Relaxed surfaces of ScSiNiLi (F-43m)

Miller indices refer to the conventional cell with roughly a = 5.8 Å. A slab's termination, or an adsorbate's site, needn't be the most stable one. Unless it was free, the lattice is the bulk crystal's, which may come from another functional.

A (111) slab (5 Li, 5 Ni, 5 Sc and 5 Si atoms), relaxed in r2SCAN with the first 10 atoms held:
20
Lattice="4.1989 0 0 -2.0994 3.6363 0 0 0 31.1848" pbc="T T F"
Si 2.099 1.212 11.735
Ni 0 0 12.593
Sc 0 2.424 13.45
Li 2.099 1.212 14.307
Si 0 0 15.164
Ni 0 2.424 16.021
Sc 2.099 1.212 16.878
Li 0 0 17.735
Si 0 2.424 18.592
Ni 2.099 1.212 19.449
Li 0 0 7.232
Si 0 2.424 8.503
Ni 2.099 1.212 9.04
Sc 0 0 9.956
Li 0 2.424 10.944
Sc 0 0 20.304
Li 0 2.424 21.184
Si 2.099 1.212 22.121
Ni 0 0 22.769
Sc 0 2.424 23.791

A (210) slab (16 Li, 16 Ni, 16 Sc and 16 Si atoms), relaxed in r2SCAN:
64
Lattice="5.9381 0 0 0 13.278 0 0 0 25.5224" pbc="T T F"
Li 1.703 2.307 6.984
Li 2.63 10.81 7.331
Li 5.231 4.272 7.403
Ni 4.505 1.738 7.784
Si 2.998 0.036 8.126
Si 5.887 6.611 8.237
Sc 3.041 6.665 8.183
Sc 0.133 13.127 8.154
Ni 1.392 4.767 8.94
Ni 4.366 11.355 9.003
Sc 5.882 9.305 9.159
Si 0.078 2.614 9.319
Sc 3.028 2.8 9.434
Si 2.946 9.281 9.484
Li 4.377 0.632 10.113
Ni 1.403 0.751 10.139
Li 1.353 7.313 10.168
Ni 4.346 7.376 10.178
Sc 2.723 11.894 10.647
Sc 5.7 5.254 10.679
Si 2.833 5.34 10.801
Si 5.829 11.919 10.764
Li 1.373 3.323 11.407
Ni 1.301 9.903 11.387
Li 4.412 9.939 11.357
Ni 4.292 3.318 11.537
Si 2.871 1.32 12.092
Sc 5.813 1.32 12.086
Sc 2.848 7.989 12.129
Si 5.835 7.955 12.129
Ni 1.322 5.994 12.769
Li 4.369 5.98 12.77
Li 1.4 12.609 12.753
Ni 4.292 12.596 12.753
Sc 2.844 3.991 13.436
Si 5.84 3.991 13.43
Si 2.866 10.634 13.394
Sc 5.817 10.6 13.393
Ni 1.323 1.993 13.986
Li 4.342 1.988 14.116
Ni 4.27 8.687 14.135
Li 1.443 8.65 14.165
Si 5.802 13.25 14.721
Sc 2.731 0.057 14.843
Si 2.86 6.67 14.758
Sc 5.692 6.695 14.875
Ni 1.377 11.213 15.344
Ni 4.372 4.56 15.383
Li 1.408 4.679 15.409
Li 4.322 11.277 15.354
Si 5.915 9.309 16.038
Sc 0.059 2.511 16.089
Si 3.047 2.697 16.204
Sc 2.913 9.284 16.364
Ni 1.397 7.235 16.519
Ni 4.361 0.544 16.583
Sc 0.072 11.924 17.339
Si 2.918 11.978 17.286
Si 0.029 5.275 17.397
Sc 3.102 5.462 17.368
Ni 1.536 3.573 17.738
Li 2.262 1.04 18.12
Li 5.599 7.779 18.192
Li 4.672 3.004 18.539

A (331) slab (8 Li, 8 Ni, 8 Sc and 8 Si atoms), relaxed in r2SCAN with the first 12 atoms held:
32
Lattice="4.1989 0 0 2.0994 9.1512 0 0 0 25.4578" pbc="T T F"
Ni 2.099 8.188 10.856
Sc 4.199 6.743 11.196
Li 2.099 5.298 11.537
Si 4.199 3.853 11.877
Ni 2.099 2.408 12.218
Sc 4.199 0.963 12.559
Li 4.199 8.67 12.899
Si 2.099 7.225 13.24
Ni 4.199 5.78 13.58
Sc 2.099 4.335 13.921
Li 4.199 2.89 14.261
Si 2.099 1.445 14.602
Li 2.099 4.228 7.271
Li 4.199 6.584 7.772
Si 4.199 2.669 8.056
Ni 2.099 1.537 8.34
Sc 2.099 9.006 8.491
Si 2.099 6.216 9.221
Ni 4.199 4.746 9.431
Sc 2.099 3.384 9.86
Li 4.199 1.837 10.281
Si 2.099 0.401 10.481
Ni 4.199 0.044 14.873
Sc 4.199 7.829 15.357
Li 2.099 6.225 15.578
Si 4.199 4.702 16.02
Ni 2.099 3.349 16.169
Sc 4.199 1.781 16.709
Si 2.099 7.97 17.331
Ni 4.199 6.598 17.416
Sc 2.099 5.116 17.959
Li 4.199 8.956 18.525

A (100) slab (5 Li, 5 Ni, 5 Sc and 5 Si atoms), relaxed in r2SCAN with the first 8 atoms held:
20
Lattice="4.1989 0 0 0 4.1989 0 0 0 28.2608" pbc="T T F"
Sc 0 0 11.904
Si 2.099 2.099 11.904
Li 2.099 0 13.388
Ni 0 2.099 13.388
Si 0 0 14.873
Sc 2.099 2.099 14.873
Ni 2.099 0 16.357
Li 0 2.099 16.357
Li 2.099 0 6.761
Ni 0 2.099 7.747
Si 0 0 8.871
Sc 2.099 2.099 8.942
Li 0 2.099 10.415
Ni 2.099 0 10.468
Sc 0 0 17.831
Si 2.099 2.099 17.855
Li 2.099 0 19.337
Ni 0 2.099 19.333
Si 0 0 20.716
Sc 2.099 2.099 20.999

A (110) slab (28 Li, 28 Ni, 28 Sc and 28 Si atoms), relaxed in r2SCAN with the first 64 atoms held:
112
Lattice="4.1989 0 0 0 23.7524 0 0 0 29.5961" pbc="T T F"
Sc 0 0 11.649
Ni 2.099 1.485 11.649
Si 0 2.969 11.649
Li 2.099 4.454 11.649
Sc 0 5.938 11.649
Ni 2.099 7.423 11.649
Si 0 8.907 11.649
Li 2.099 10.392 11.649
Sc 0 11.876 11.649
Ni 2.099 13.361 11.649
Si 0 14.845 11.649
Li 2.099 16.33 11.649
Sc 0 17.814 11.649
Ni 2.099 19.299 11.649
Si 0 20.783 11.649
Li 2.099 22.268 11.649
Si 2.099 0 13.748
Li 0 1.485 13.748
Sc 2.099 2.969 13.748
Ni 0 4.454 13.748
Si 2.099 5.938 13.748
Li 0 7.423 13.748
Sc 2.099 8.907 13.748
Ni 0 10.392 13.748
Si 2.099 11.876 13.748
Li 0 13.361 13.748
Sc 2.099 14.845 13.748
Ni 0 16.33 13.748
Si 2.099 17.814 13.748
Li 0 19.299 13.748
Sc 2.099 20.783 13.748
Ni 0 22.268 13.748
Sc 0 0 15.848
Ni 2.099 1.485 15.848
Si 0 2.969 15.848
Li 2.099 4.454 15.848
Sc 0 5.938 15.848
Ni 2.099 7.423 15.848
Si 0 8.907 15.848
Li 2.099 10.392 15.848
Sc 0 11.876 15.848
Ni 2.099 13.361 15.848
Si 0 14.845 15.848
Li 2.099 16.33 15.848
Sc 0 17.814 15.848
Ni 2.099 19.299 15.848
Si 0 20.783 15.848
Li 2.099 22.268 15.848
Si 2.099 0 17.947
Li 0 1.485 17.947
Sc 2.099 2.969 17.947
Ni 0 4.454 17.947
Si 2.099 5.938 17.947
Li 0 7.423 17.947
Sc 2.099 8.907 17.947
Ni 0 10.392 17.947
Si 2.099 11.876 17.947
Li 0 13.361 17.947
Sc 2.099 14.845 17.947
Ni 0 16.33 17.947
Si 2.099 17.814 17.947
Li 0 19.299 17.947
Sc 2.099 20.783 17.947
Ni 0 22.268 17.947
Li 2.099 9.215 6.009
Li 2.099 3.292 6.05
Li 2.099 16.312 7.268
Si 0 8.682 7.447
Sc 0 11.657 7.446
Si 0 2.722 7.471
Sc 0 5.713 7.463
Sc 0 23.554 7.544
Si 0 14.544 7.642
Ni 2.099 1.38 7.721
Ni 2.099 7.337 7.699
Ni 2.099 13.393 7.672
Li 0 18.578 8.331
Sc 2.099 8.999 9.431
Sc 2.099 3.041 9.456
Si 2.099 5.888 9.533
Si 2.099 11.843 9.519
Ni 0 16.29 9.469
Sc 2.099 20.684 9.517
Si 2.099 23.646 9.539
Li 0 1.449 9.598
Ni 0 4.486 9.631
Li 0 7.384 9.558
Ni 0 10.453 9.613
Li 0 13.254 9.626
Sc 2.099 14.863 9.566
Si 2.099 17.77 9.619
Ni 0 22.29 9.692
Ni 2.099 1.459 19.789
Ni 2.099 7.401 19.793
Ni 2.099 13.393 19.918
Li 2.099 16.215 19.933
Si 0 2.829 19.988
Sc 0 5.785 20.039
Si 0 8.758 19.987
Sc 0 17.805 20.017
Si 0 20.726 19.982
Sc 0 23.641 20.039
Sc 0 11.731 20.082
Si 0 14.721 20.082
Ni 2.099 19.235 20.121
Li 2.099 21.43 21.303
Li 2.099 3.39 21.418
Li 2.099 9.445 21.381
Ni 0 16.309 21.897
Si 2.099 17.485 21.934
Sc 2.099 14.659 22.08
Li 0 19.217 22.339
